Relaxed structures from a DFT study of the gas-phase reaction MoOCl4 + SiF(OSiH3)3 → MoOCl3F + SiCl(OSiH3)3; second reactant: a molecular model of a fluoride, surface modeled: silica

They can include metastable forms and fragments. Learned potentials proposed many of the starting structures.

A free molecule (3 Cl, 1 F, 1 Mo and 1 O atoms, singlet), relaxed in ωB97X-D3(BJ):
6
pbc="F F F"
Mo -0.004 -0.041 0.102
Cl -1.603 0.592 -1.371
Cl 0.421 2.158 0.446
Cl 0.322 -1.879 -1.183
F 1.747 -0.295 0.625
O -0.883 -0.536 1.381

The reactants' complex (4 Cl, 1 F, 9 H, 1 Mo, 4 O and 4 Si atoms, singlet), relaxed in ωB97X-D3(BJ):
23
pbc="F F F"
Mo -1.811 -1.621 2.088
Cl -1.247 0.291 3.18
Cl -0.196 -2.708 3.247
Cl -1.666 -3.241 0.489
Cl -2.722 -0.283 0.452
O -3.15 -2.076 2.889
F 0.288 -0.921 0.819
Si 0.653 0.148 -0.343
O 2.25 0.09 -0.495
Si 3.563 0.927 0.051
H 3.526 1.009 1.532
H 4.771 0.194 -0.391
H 3.556 2.293 -0.526
O -0.09 -0.308 -1.681
Si -0.594 -1.552 -2.637
H -0.31 -1.175 -4.042
H -2.049 -1.751 -2.45
H 0.148 -2.786 -2.285
O 0.18 1.593 0.159
Si -1.024 2.715 0.018
H -0.37 4.034 -0.164
H -1.84 2.724 1.252
H -1.865 2.404 -1.163
